Relaxed structures from a DFT study of the reaction NH2* + aniline → NHPh* + NH3 (surface group's replacement) on amorphous Si2N2O with 1.7 NH2, 3.4 OH and 3.4 NH per nm²

They can include metastable forms, forms that only their symmetry keeps from distorting, and reference structures, such as a clean host or a free molecule. Many lattices were held, and may come from another functional. Learned potentials proposed many of the starting structures, and made any amorphous part.

A slab (6 C, 31 H, 39 N, 18 O and 35 Si atoms), relaxed in r2SCAN+rVV10 with the first 43 atoms held:
129
Lattice="10.922 0 0 0.0679 10.7905 0 0 0 27.5" pbc="T T F"
H 0.708 9.594 6
H 10.115 7.177 6.79
N 0.896 10.101 6.853
H 7.609 5.787 6.981
H 4.85 7.588 7.139
H 3.106 3.447 7.18
H 0.412 4.178 7.151
H 6.426 8.573 7.28
H 3.903 5.499 7.486
H 7.761 3.693 7.649
O 9.733 1.228 7.785
H 4.053 0.94 7.923
N 7.094 8.241 7.956
Si 10.594 10.637 7.956
N 2.712 3.195 8.079
Si 4.576 6.609 8.206
Si 7.427 6.565 8.23
Si 10.137 7.73 8.165
N 9.49 9.339 8.226
N 7.232 0.273 8.261
Si 1.631 9.395 8.302
H 3.095 9.39 8.338
N 7.762 3.069 8.437
Si 1.142 3.917 8.402
H 6.286 0.528 8.525
Si 8.35 1.501 8.583
N 0.922 7.84 8.628
Si 3.59 1.934 8.909
Si 7.85 9.495 8.861
N 6.018 6.035 9.082
N 8.939 6.819 9.06
N 0.775 10.541 9.269
N 3.588 7.161 9.469
O 0.424 2.97 9.571
N 1.164 5.246 9.554
Si 1.85 6.815 9.665
O 4.874 2.335 9.835
O 2.588 1.441 10.069
Si 8.107 3.356 10.133
N 8.503 1.684 10.305
N 9.365 4.446 10.44
Si 9.002 6.091 10.548
Si 0.161 4.258 10.594
Si 1.457 0.44 10.607
N 7.657 9.654 10.609
Si 6.163 5.468 10.731
N 6.687 3.829 10.955
Si 3.831 7.178 11.189
Si 7.765 0.535 11.254
Si 5.567 2.565 11.29
O 10.335 6.615 11.285
N 2.1 7.258 11.346
O 2.45 10.035 11.268
N 7.526 6.311 11.394
O 4.797 5.894 11.501
N 0.432 1.041 11.885
N 6.262 1.102 11.961
O 4.379 8.377 12.144
Si 1.805 8.783 12.068
N 0.134 9.109 12.085
O 4.6 3.357 12.306
N 0.423 4.02 12.318
Si 7.963 9.205 12.315
N 8.796 10.726 12.534
Si 10.43 7.635 12.554
Si 10.464 10.618 12.68
Si 0.835 2.421 12.863
Si 8.015 6.409 13.036
N 8.832 7.916 12.988
N 2.451 2.227 13.329
Si 5.916 0.173 13.444
N 6.63 9.327 13.402
Si 3.681 3.369 13.609
Si 10.753 5.063 13.718
N 0.374 6.726 13.692
N 2.296 8.688 13.722
Si 3.97 8.977 13.665
N 8.988 5.15 13.768
N 4.303 10.682 13.758
O 3.195 4.821 14.112
O 10.888 2.163 14.25
N 6.884 6.459 14.294
O 10.705 10.495 14.319
Si 3.237 1.125 14.425
O 6.604 1.001 14.686
Si 6.429 8.098 14.688
O 6.743 3.724 14.821
Si 1.361 7.672 14.776
N 4.363 2.415 14.895
N 4.77 8.198 14.941
Si 7.689 5.043 14.981
N 0.638 4.562 15.15
Si 0.325 0.91 15.234
Si 6.021 2.363 15.362
H 4.238 7.462 15.403
H 10.866 9.198 15.388
N 2 0.693 15.525
Si 2.264 5.031 15.473
H 0.339 3.706 15.589
N 2.344 6.696 15.775
O 0.422 8.48 15.84
O 7.258 8.54 16.045
H 8.219 8.541 15.97
H 2.211 0.042 16.281
H 3.362 3.401 16.449
H 9.529 1.031 16.647
N 8.113 5.152 16.613
O 10.493 1.021 16.663
O 2.875 4.195 16.732
H 2.328 6.999 16.747
H 8.844 5.782 16.913
N 6.374 2.24 17.03
H 8.106 4.306 17.167
H 6.266 1.335 17.469
H 6.157 7.426 17.577
H 6.052 2.962 17.66
H 5.669 9.766 17.653
H 3.898 0.742 18.028
H 5.028 6.243 18.049
C 4.684 9.515 18.037
N 5.35 7.194 18.141
C 3.721 10.493 18.237
C 4.39 8.167 18.302
C 2.44 10.167 18.685
H 1.621 0.146 18.823
C 3.107 7.844 18.773
C 2.147 8.832 18.95
H 2.875 6.807 19.01
H 1.157 8.555 19.298

A slab (6 C, 31 H, 39 N, 18 O and 35 Si atoms), relaxed in r2SCAN+rVV10 with the first 43 atoms held:
129
Lattice="10.922 0 0 0.0679 10.7905 0 0 0 27.5" pbc="T T F"
H 0.708 9.594 6
H 10.115 7.177 6.79
N 0.896 10.101 6.853
H 7.608 5.787 6.981
H 4.85 7.588 7.139
H 3.106 3.447 7.18
H 0.412 4.178 7.15
H 6.426 8.573 7.28
H 3.903 5.499 7.486
H 7.761 3.693 7.649
O 9.733 1.228 7.785
H 4.053 0.94 7.923
N 7.094 8.241 7.956
Si 10.594 10.637 7.956
N 2.712 3.195 8.079
Si 4.576 6.609 8.206
Si 7.427 6.565 8.23
Si 10.137 7.73 8.165
N 9.49 9.339 8.226
N 7.232 0.273 8.261
Si 1.631 9.395 8.302
H 3.095 9.39 8.338
N 7.762 3.068 8.436
Si 1.142 3.917 8.402
H 6.286 0.528 8.525
Si 8.35 1.5 8.583
N 0.922 7.84 8.628
Si 3.59 1.934 8.909
Si 7.85 9.495 8.861
N 6.018 6.035 9.082
N 8.939 6.819 9.06
N 0.775 10.541 9.269
N 3.588 7.161 9.469
O 0.424 2.97 9.571
N 1.164 5.246 9.554
Si 1.85 6.815 9.665
O 4.874 2.335 9.835
O 2.588 1.441 10.069
Si 8.107 3.356 10.133
N 8.503 1.684 10.304
N 9.365 4.446 10.44
Si 9.002 6.091 10.548
Si 0.161 4.258 10.594
Si 1.457 0.44 10.607
N 7.658 9.654 10.609
Si 6.164 5.468 10.731
N 6.687 3.829 10.955
Si 3.831 7.177 11.189
Si 7.765 0.535 11.253
Si 5.567 2.565 11.29
O 10.335 6.616 11.284
N 2.099 7.259 11.346
O 2.45 10.035 11.268
N 7.527 6.311 11.394
O 4.797 5.893 11.501
N 0.432 1.041 11.886
N 6.262 1.101 11.96
O 4.38 8.376 12.144
Si 1.806 8.783 12.07
N 0.135 9.111 12.09
O 4.599 3.356 12.305
N 0.426 4.02 12.318
Si 7.964 9.204 12.315
N 8.797 10.725 12.534
Si 10.432 7.635 12.555
Si 10.464 10.619 12.684
Si 0.836 2.421 12.863
Si 8.017 6.409 13.035
N 8.833 7.916 12.988
N 2.452 2.225 13.33
Si 5.917 0.171 13.443
N 6.63 9.325 13.4
Si 3.681 3.367 13.61
Si 10.756 5.062 13.717
N 0.376 6.725 13.691
N 2.297 8.687 13.723
Si 3.972 8.975 13.666
N 8.99 5.149 13.765
N 4.305 10.681 13.758
O 3.195 4.818 14.114
O 10.889 2.166 14.25
N 6.888 6.455 14.296
O 10.704 10.499 14.323
Si 3.239 1.123 14.425
O 6.607 0.998 14.685
Si 6.432 8.096 14.688
O 6.74 3.722 14.809
Si 1.363 7.671 14.777
N 4.364 2.413 14.895
N 4.773 8.197 14.941
Si 7.692 5.035 14.975
Si 0.328 0.915 15.236
N 0.636 4.563 15.151
Si 6.022 2.362 15.358
H 4.24 7.465 15.408
H 10.867 9.199 15.389
N 2.003 0.692 15.527
Si 2.264 5.029 15.475
H 0.335 3.709 15.592
N 2.345 6.694 15.774
O 0.423 8.48 15.84
O 7.266 8.539 16.04
H 8.227 8.517 15.963
H 2.213 0.038 16.281
H 3.357 3.397 16.453
N 8.124 5.123 16.608
H 9.536 1.043 16.651
O 10.499 1.034 16.666
O 2.87 4.191 16.734
H 2.344 6.999 16.747
H 8.874 5.73 16.907
N 6.381 2.243 17.025
H 8.111 4.266 17.145
H 6.284 1.337 17.464
H 6.228 7.39 17.567
H 6.054 2.962 17.657
H 5.719 9.723 17.693
H 5.112 6.187 18.014
H 3.922 0.672 18.075
N 5.426 7.138 18.129
C 4.734 9.455 18.064
C 4.455 8.099 18.306
C 3.756 10.417 18.267
C 2.477 10.068 18.699
H 1.647 0.035 18.841
C 3.175 7.753 18.769
H 2.956 6.71 18.991
C 2.202 8.727 18.951
H 1.215 8.435 19.295

A slab (6 C, 28 H, 38 N, 18 O and 35 Si atoms), relaxed in r2SCAN+rVV10 with the first 43 atoms held:
125
Lattice="10.922 0 0 0.0679 10.7905 0 0 0 27.5" pbc="T T F"
H 0.708 9.594 6
H 10.115 7.177 6.79
N 0.896 10.101 6.853
H 7.609 5.787 6.981
H 4.85 7.588 7.139
H 3.106 3.447 7.18
H 0.412 4.178 7.151
H 6.426 8.573 7.28
H 3.903 5.499 7.486
H 7.761 3.693 7.649
O 9.733 1.228 7.785
H 4.053 0.94 7.923
N 7.094 8.241 7.956
Si 10.594 10.637 7.956
N 2.712 3.195 8.079
Si 4.576 6.609 8.206
Si 7.427 6.565 8.23
Si 10.137 7.73 8.165
N 9.49 9.339 8.226
N 7.232 0.273 8.261
Si 1.631 9.395 8.302
H 3.095 9.39 8.338
N 7.762 3.069 8.437
Si 1.142 3.917 8.402
H 6.286 0.528 8.525
Si 8.35 1.501 8.583
N 0.922 7.84 8.628
Si 3.59 1.934 8.909
Si 7.85 9.495 8.861
N 6.018 6.035 9.082
N 8.939 6.819 9.06
N 0.775 10.541 9.269
N 3.588 7.161 9.469
O 0.424 2.97 9.571
N 1.164 5.246 9.554
Si 1.85 6.815 9.665
O 4.874 2.335 9.835
O 2.588 1.441 10.069
Si 8.107 3.356 10.133
N 8.503 1.684 10.305
N 9.365 4.446 10.44
Si 9.002 6.091 10.548
Si 0.161 4.258 10.594
Si 1.455 0.443 10.607
N 7.653 9.659 10.617
Si 6.16 5.466 10.728
N 6.687 3.828 10.956
Si 3.834 7.186 11.188
Si 7.766 0.539 11.26
Si 5.565 2.567 11.289
O 10.336 6.607 11.291
N 2.103 7.26 11.347
O 2.446 10.038 11.272
N 7.522 6.306 11.385
O 4.798 5.901 11.501
N 0.423 1.044 11.878
N 6.267 1.114 11.975
O 4.389 8.389 12.136
Si 1.8 8.783 12.066
N 0.128 9.108 12.072
O 4.586 3.377 12.281
N 0.422 4.02 12.32
Si 7.957 9.215 12.334
N 8.798 10.732 12.543
Si 10.418 7.641 12.553
Si 10.467 10.615 12.681
Si 0.826 2.414 12.865
Si 7.996 6.404 13.025
N 8.817 7.909 12.975
N 2.445 2.223 13.313
N 6.639 9.348 13.443
Si 5.926 0.197 13.47
Si 3.663 3.378 13.581
Si 10.755 5.072 13.703
N 0.365 6.742 13.698
N 2.304 8.688 13.717
Si 3.981 8.987 13.659
N 8.989 5.15 13.755
N 4.312 10.693 13.768
O 3.163 4.826 14.091
O 10.891 2.15 14.26
N 6.861 6.43 14.279
O 10.747 10.473 14.306
Si 3.245 1.14 14.424
O 6.609 1.06 14.7
Si 6.441 8.084 14.705
Si 1.371 7.68 14.774
N 4.367 2.443 14.851
N 4.771 8.19 14.929
Si 7.753 5.088 15.011
O 6.821 3.751 15.078
Si 0.338 0.886 15.237
N 0.607 4.575 15.154
Si 5.985 2.388 15.411
H 4.233 7.446 15.372
N 2.018 0.732 15.543
H 0.335 3.681 15.535
Si 2.247 5.02 15.46
H 10.788 9.107 15.509
N 2.35 6.687 15.778
O 0.476 8.462 15.895
O 7.335 8.48 16.018
H 2.259 0.162 16.352
H 7.768 7.727 16.447
H 3.255 3.345 16.511
N 8.386 5.436 16.555
H 9.371 5.675 16.591
H 9.55 0.79 16.662
O 10.498 0.962 16.663
O 2.824 4.186 16.729
H 5.911 10.393 16.708
H 2.198 6.923 16.754
N 6.022 2.223 17.131
H 8.141 4.865 17.351
C 5.137 10.784 17.359
H 6.054 3.109 17.622
H 4.175 8.891 17.565
C 5.079 1.345 17.718
C 4.162 9.933 17.867
C 4.115 1.814 18.618
C 3.188 10.407 18.742
H 4.107 2.865 18.895
C 3.147 0.955 19.123
H 2.421 9.743 19.127
H 2.396 1.342 19.804

A slab (6 C, 28 H, 38 N, 18 O and 35 Si atoms), relaxed in r2SCAN+rVV10 with the first 43 atoms held:
125
Lattice="10.922 0 0 0.0679 10.7905 0 0 0 27.5" pbc="T T F"
H 0.708 9.594 6
H 10.115 7.177 6.79
N 0.896 10.101 6.853
H 7.609 5.787 6.981
H 4.85 7.588 7.139
H 3.106 3.447 7.18
H 0.412 4.178 7.151
H 6.426 8.573 7.28
H 3.903 5.499 7.486
H 7.761 3.693 7.649
O 9.733 1.228 7.785
H 4.053 0.94 7.923
N 7.094 8.241 7.956
Si 10.594 10.637 7.956
N 2.712 3.195 8.079
Si 4.576 6.609 8.206
Si 7.427 6.565 8.23
Si 10.137 7.73 8.165
N 9.49 9.339 8.226
N 7.232 0.273 8.261
Si 1.631 9.395 8.302
H 3.095 9.39 8.338
N 7.762 3.069 8.437
Si 1.142 3.917 8.402
H 6.286 0.528 8.525
Si 8.35 1.501 8.583
N 0.922 7.84 8.628
Si 3.59 1.934 8.909
Si 7.85 9.495 8.861
N 6.018 6.035 9.082
N 8.939 6.819 9.06
N 0.775 10.541 9.269
N 3.588 7.161 9.469
O 0.424 2.97 9.571
N 1.164 5.246 9.554
Si 1.85 6.815 9.665
O 4.874 2.335 9.835
O 2.588 1.441 10.069
Si 8.107 3.356 10.133
N 8.503 1.684 10.305
N 9.365 4.446 10.44
Si 9.002 6.091 10.548
Si 0.161 4.258 10.594
Si 1.456 0.441 10.608
N 7.654 9.659 10.614
Si 6.163 5.467 10.73
N 6.688 3.829 10.955
Si 3.832 7.178 11.189
Si 7.768 0.538 11.257
Si 5.566 2.569 11.286
O 10.335 6.609 11.292
N 2.101 7.256 11.347
O 2.448 10.035 11.271
N 7.524 6.308 11.392
O 4.798 5.895 11.5
N 0.426 1.042 11.88
N 6.265 1.111 11.967
O 4.387 8.374 12.147
Si 1.799 8.78 12.066
N 0.129 9.108 12.068
O 4.582 3.374 12.275
N 0.416 4.023 12.321
Si 7.958 9.211 12.325
N 8.796 10.73 12.542
Si 10.421 7.641 12.555
Si 10.466 10.614 12.679
Si 0.822 2.42 12.863
Si 8.007 6.41 13.034
N 8.822 7.915 12.976
N 2.442 2.231 13.316
Si 5.914 0.18 13.441
N 6.627 9.334 13.419
Si 3.668 3.379 13.58
Si 10.746 5.076 13.717
N 0.363 6.744 13.704
N 2.299 8.682 13.718
Si 3.97 8.983 13.66
N 4.302 10.689 13.747
N 8.984 5.158 13.768
O 3.186 4.828 14.097
O 10.887 2.147 14.256
N 6.868 6.457 14.292
O 10.739 10.469 14.306
Si 3.243 1.139 14.411
O 6.601 1 14.699
Si 6.429 8.093 14.705
N 4.38 2.429 14.84
Si 1.369 7.675 14.781
O 6.865 3.683 14.869
Si 7.705 5.079 15.004
N 4.762 8.224 14.958
N 0.627 4.562 15.144
Si 0.338 0.883 15.228
Si 6.017 2.382 15.343
H 4.228 7.48 15.409
N 2.018 0.722 15.53
H 0.352 3.678 15.542
Si 2.259 5.014 15.462
H 10.781 9.091 15.532
N 2.356 6.683 15.781
O 0.502 8.475 15.911
O 7.345 8.416 16.029
H 2.256 0.136 16.326
H 5.4 10.642 16.417
H 3.338 3.376 16.502
H 7.124 9.218 16.513
H 9.547 0.859 16.645
N 8.074 5.313 16.64
O 10.503 0.972 16.658
O 2.83 4.171 16.726
H 2.184 6.906 16.757
H 8.355 6.253 16.896
N 6.147 2.315 17.06
H 8.644 4.632 17.124
C 4.954 0.213 17.367
H 6.374 3.192 17.515
H 3.908 9.216 17.717
C 5.318 1.487 17.829
C 4.166 10.197 18.108
C 4.81 1.916 19.061
C 3.656 10.636 19.325
H 5.07 2.906 19.428
C 3.959 1.103 19.795
H 2.983 10.009 19.899
H 3.57 1.462 20.742

A slab (6 C, 28 H, 38 N, 18 O and 35 Si atoms), relaxed in r2SCAN+rVV10 with the first 43 atoms held:
125
Lattice="10.922 0 0 0.0679 10.7905 0 0 0 27.5" pbc="T T F"
H 0.708 9.594 6
H 10.115 7.177 6.79
N 0.896 10.101 6.853
H 7.609 5.787 6.981
H 4.85 7.588 7.139
H 3.106 3.447 7.18
H 0.412 4.178 7.151
H 6.426 8.573 7.28
H 3.903 5.499 7.486
H 7.761 3.693 7.649
O 9.733 1.228 7.785
H 4.053 0.94 7.923
N 7.094 8.241 7.956
Si 10.594 10.637 7.956
N 2.712 3.195 8.079
Si 4.576 6.609 8.206
Si 7.427 6.565 8.23
Si 10.137 7.73 8.165
N 9.49 9.339 8.226
N 7.232 0.273 8.261
Si 1.631 9.395 8.302
H 3.095 9.39 8.338
N 7.762 3.069 8.437
Si 1.142 3.917 8.402
H 6.286 0.528 8.525
Si 8.35 1.501 8.583
N 0.922 7.84 8.628
Si 3.59 1.934 8.909
Si 7.85 9.495 8.861
N 6.018 6.035 9.082
N 8.939 6.819 9.06
N 0.775 10.541 9.269
N 3.588 7.161 9.469
O 0.424 2.97 9.571
N 1.164 5.246 9.554
Si 1.85 6.815 9.665
O 4.874 2.335 9.835
O 2.588 1.441 10.069
Si 8.107 3.356 10.133
N 8.503 1.684 10.305
N 9.365 4.446 10.44
Si 9.002 6.091 10.548
Si 0.161 4.258 10.594
Si 1.456 0.44 10.609
N 7.658 9.657 10.612
Si 6.163 5.468 10.73
N 6.688 3.83 10.955
Si 3.831 7.178 11.19
Si 7.767 0.539 11.259
Si 5.565 2.569 11.287
O 10.331 6.618 11.29
N 2.1 7.258 11.347
O 2.445 10.034 11.274
N 7.526 6.311 11.392
O 4.799 5.897 11.5
N 0.425 1.04 11.883
N 6.262 1.109 11.965
Si 1.804 8.779 12.074
N 0.133 9.108 12.096
O 4.382 8.372 12.152
O 4.579 3.379 12.272
N 0.418 4.023 12.318
Si 7.959 9.205 12.317
N 8.796 10.724 12.542
Si 10.423 7.636 12.563
Si 10.465 10.619 12.688
Si 0.827 2.422 12.859
Si 8.006 6.403 13.035
N 8.823 7.914 12.993
N 2.444 2.224 13.312
Si 5.913 0.176 13.446
N 6.625 9.328 13.402
Si 3.669 3.374 13.581
Si 10.744 5.065 13.719
N 0.369 6.728 13.699
N 2.303 8.674 13.726
Si 3.976 8.975 13.673
N 8.982 5.153 13.773
N 4.302 10.68 13.755
O 3.179 4.82 14.105
O 10.881 2.162 14.247
N 6.858 6.445 14.281
O 10.726 10.496 14.327
Si 3.247 1.135 14.416
O 6.608 1 14.69
Si 6.434 8.096 14.69
N 4.383 2.423 14.833
Si 1.37 7.661 14.779
O 6.865 3.671 14.868
Si 7.691 5.07 15.001
N 4.773 8.203 14.963
N 0.622 4.556 15.147
Si 0.338 0.92 15.239
Si 6.017 2.369 15.349
H 4.245 7.444 15.395
H 10.91 9.206 15.418
N 2.015 0.739 15.538
Si 2.252 5.006 15.469
H 0.325 3.694 15.577
N 2.345 6.675 15.788
O 0.462 8.481 15.863
H 8.23 8.731 15.852
O 7.303 8.527 16.017
H 2.258 0.192 16.362
H 3.26 3.34 16.557
N 8.036 5.298 16.642
H 9.549 0.952 16.672
O 10.509 1.025 16.67
O 2.818 4.18 16.746
H 5.835 10.471 16.68
H 2.199 6.91 16.765
H 8.33 6.219 16.94
N 6.121 2.289 17.069
H 8.515 4.58 17.166
C 5.057 0.121 17.371
H 6.225 3.194 17.517
H 4.066 9.077 17.642
C 5.169 1.472 17.721
C 4.13 10.121 17.936
C 4.286 2 18.67
H 4.357 3.05 18.94
C 3.237 10.655 18.86
C 3.298 1.201 19.231
H 2.455 10.04 19.293
H 2.612 1.633 19.953

A slab (6 C, 28 H, 38 N, 18 O and 35 Si atoms), relaxed in r2SCAN+rVV10 with the first 43 atoms held:
125
Lattice="10.922 0 0 0.0679 10.7905 0 0 0 27.5" pbc="T T F"
H 0.708 9.594 6
H 10.115 7.177 6.79
N 0.896 10.101 6.853
H 7.608 5.787 6.981
H 4.85 7.588 7.139
H 3.106 3.447 7.18
H 0.412 4.178 7.15
H 6.426 8.573 7.28
H 3.903 5.499 7.486
H 7.761 3.693 7.649
O 9.733 1.228 7.785
H 4.053 0.94 7.923
N 7.094 8.241 7.956
Si 10.594 10.637 7.956
N 2.712 3.195 8.079
Si 4.576 6.609 8.206
Si 7.427 6.565 8.23
Si 10.137 7.73 8.165
N 9.49 9.339 8.226
N 7.232 0.273 8.261
Si 1.631 9.395 8.302
H 3.095 9.39 8.338
N 7.762 3.068 8.436
Si 1.142 3.917 8.402
H 6.286 0.528 8.525
Si 8.35 1.5 8.583
N 0.922 7.84 8.628
Si 3.59 1.934 8.909
Si 7.85 9.495 8.861
N 6.018 6.035 9.082
N 8.939 6.819 9.06
N 0.775 10.541 9.269
N 3.588 7.161 9.469
O 0.424 2.97 9.571
N 1.164 5.246 9.554
Si 1.85 6.815 9.665
O 4.874 2.335 9.835
O 2.588 1.441 10.069
Si 8.107 3.356 10.133
N 8.503 1.684 10.304
N 9.365 4.446 10.44
Si 9.002 6.091 10.548
Si 0.161 4.258 10.594
Si 1.455 0.443 10.607
N 7.653 9.66 10.617
Si 6.16 5.467 10.728
N 6.687 3.829 10.956
Si 3.834 7.186 11.188
Si 7.766 0.54 11.26
Si 5.565 2.568 11.289
O 10.336 6.607 11.291
N 2.103 7.26 11.347
O 2.446 10.039 11.273
N 7.523 6.307 11.385
O 4.799 5.901 11.501
N 0.424 1.044 11.878
N 6.267 1.115 11.976
O 4.389 8.388 12.137
Si 1.8 8.783 12.067
N 0.128 9.108 12.072
O 4.585 3.379 12.279
N 0.422 4.02 12.32
Si 7.958 9.216 12.334
N 8.799 10.733 12.543
Si 10.418 7.641 12.553
Si 10.467 10.616 12.681
Si 0.826 2.415 12.864
Si 7.997 6.406 13.026
N 8.818 7.91 12.975
N 2.445 2.225 13.314
N 6.639 9.349 13.442
Si 5.926 0.198 13.47
Si 3.664 3.38 13.581
Si 10.755 5.073 13.703
N 0.365 6.742 13.698
N 2.304 8.688 13.718
Si 3.981 8.987 13.66
N 8.989 5.153 13.755
N 4.312 10.693 13.768
O 3.166 4.827 14.094
O 10.89 2.151 14.258
N 6.863 6.434 14.282
O 10.747 10.474 14.306
Si 3.246 1.142 14.422
O 6.61 1.058 14.703
Si 6.442 8.088 14.706
N 4.369 2.443 14.847
Si 1.371 7.68 14.774
N 4.771 8.192 14.931
Si 7.752 5.089 15.011
O 6.826 3.748 15.071
Si 0.338 0.888 15.236
N 0.61 4.573 15.152
Si 5.987 2.388 15.407
H 4.234 7.446 15.372
N 2.018 0.735 15.542
H 0.33 3.686 15.542
Si 2.247 5.021 15.462
H 10.792 9.112 15.502
N 2.349 6.688 15.779
O 0.474 8.463 15.893
O 7.337 8.491 16.015
H 2.259 0.162 16.349
H 3.229 3.341 16.54
H 7.738 7.737 16.47
N 8.372 5.433 16.562
H 9.343 5.724 16.602
H 9.552 0.785 16.66
O 10.499 0.964 16.662
O 2.821 4.197 16.739
H 5.885 10.402 16.713
H 2.196 6.923 16.755
N 6.024 2.233 17.128
H 8.167 4.82 17.338
C 5.052 0.013 17.367
H 6.057 3.124 17.612
H 4.14 8.921 17.587
C 5.077 1.366 17.722
C 4.14 9.965 17.886
C 4.122 1.847 18.625
C 3.178 10.45 18.767
H 4.124 2.9 18.895
C 3.15 1.001 19.141
H 2.407 9.795 19.159
H 2.408 1.396 19.826

A slab (6 C, 28 H, 38 N, 18 O and 35 Si atoms), relaxed in r2SCAN+rVV10 with the first 43 atoms held:
125
Lattice="10.922 0 0 0.0679 10.7905 0 0 0 27.5" pbc="T T F"
H 0.708 9.594 6
H 10.115 7.177 6.79
N 0.896 10.101 6.853
H 7.609 5.787 6.981
H 4.85 7.588 7.139
H 3.106 3.447 7.18
H 0.412 4.178 7.151
H 6.426 8.573 7.28
H 3.903 5.499 7.486
H 7.761 3.693 7.649
O 9.733 1.228 7.785
H 4.053 0.94 7.923
N 7.094 8.241 7.956
Si 10.594 10.637 7.956
N 2.712 3.195 8.079
Si 4.576 6.609 8.206
Si 7.427 6.565 8.23
Si 10.137 7.73 8.165
N 9.49 9.339 8.226
N 7.232 0.273 8.261
Si 1.631 9.395 8.302
H 3.095 9.39 8.338
N 7.762 3.069 8.437
Si 1.142 3.917 8.402
H 6.286 0.528 8.525
Si 8.35 1.501 8.583
N 0.922 7.84 8.628
Si 3.59 1.934 8.909
Si 7.85 9.495 8.861
N 6.018 6.035 9.082
N 8.939 6.819 9.06
N 0.775 10.541 9.269
N 3.588 7.161 9.469
O 0.424 2.97 9.571
N 1.164 5.246 9.554
Si 1.85 6.815 9.665
O 4.874 2.335 9.835
O 2.588 1.441 10.069
Si 8.107 3.356 10.133
N 8.503 1.684 10.305
N 9.365 4.446 10.44
Si 9.002 6.091 10.548
Si 0.161 4.258 10.594
Si 1.459 0.439 10.607
N 7.653 9.655 10.611
Si 6.161 5.464 10.729
N 6.686 3.827 10.955
Si 3.832 7.174 11.189
Si 7.764 0.536 11.251
Si 5.566 2.564 11.29
O 10.337 6.602 11.293
N 2.101 7.253 11.348
O 2.452 10.033 11.268
N 7.523 6.309 11.387
O 4.794 5.887 11.498
N 0.433 1.041 11.884
N 6.26 1.101 11.956
O 4.385 8.372 12.144
Si 1.804 8.78 12.065
N 0.133 9.107 12.063
O 4.6 3.357 12.307
N 0.42 4.017 12.325
Si 7.959 9.215 12.322
Si 10.423 7.642 12.548
N 8.799 10.731 12.531
Si 10.465 10.612 12.675
Si 0.834 2.413 12.87
Si 7.997 6.426 13.028
N 8.826 7.918 12.969
N 2.45 2.229 13.337
Si 5.917 0.182 13.445
N 6.631 9.339 13.415
Si 3.684 3.366 13.613
Si 10.747 5.072 13.708
N 0.357 6.742 13.704
N 2.3 8.679 13.718
Si 3.977 8.975 13.664
N 8.979 5.153 13.756
N 4.305 10.683 13.757
O 3.182 4.817 14.113
O 10.901 2.143 14.265
N 6.856 6.464 14.28
O 10.725 10.46 14.299
Si 3.243 1.125 14.425
O 6.606 1.025 14.67
Si 6.441 8.12 14.708
Si 1.365 7.676 14.777
N 4.366 2.418 14.898
O 6.732 3.755 14.87
Si 7.695 5.062 14.951
N 4.766 8.204 14.951
Si 0.325 0.865 15.23
N 0.601 4.572 15.16
Si 6.026 2.368 15.385
H 4.243 7.446 15.388
N 2.01 0.668 15.522
H 0.346 3.662 15.517
Si 2.244 5.014 15.467
H 10.747 9.067 15.543
N 2.345 6.681 15.78
O 0.493 8.47 15.91
O 7.363 8.62 15.962
H 2.277 10.737 16.208
H 3.358 3.394 16.471
N 8.289 5.294 16.54
H 9.532 0.924 16.649
H 9.285 5.45 16.644
O 10.495 0.957 16.657
O 2.824 4.166 16.727
H 5.604 5.244 16.687
H 7.414 8.037 16.728
H 2.199 6.923 16.755
N 6.366 2.218 17.037
H 6.198 1.346 17.515
C 6.108 5.648 17.563
C 7.511 5.723 17.611
H 6.319 3.007 17.665
H 4.261 5.994 18.571
C 5.34 6.087 18.635
C 8.11 6.27 18.756
H 9.193 6.346 18.801
C 5.942 6.62 19.769
C 7.331 6.71 19.816
H 5.34 6.961 20.603
H 7.818 7.129 20.691
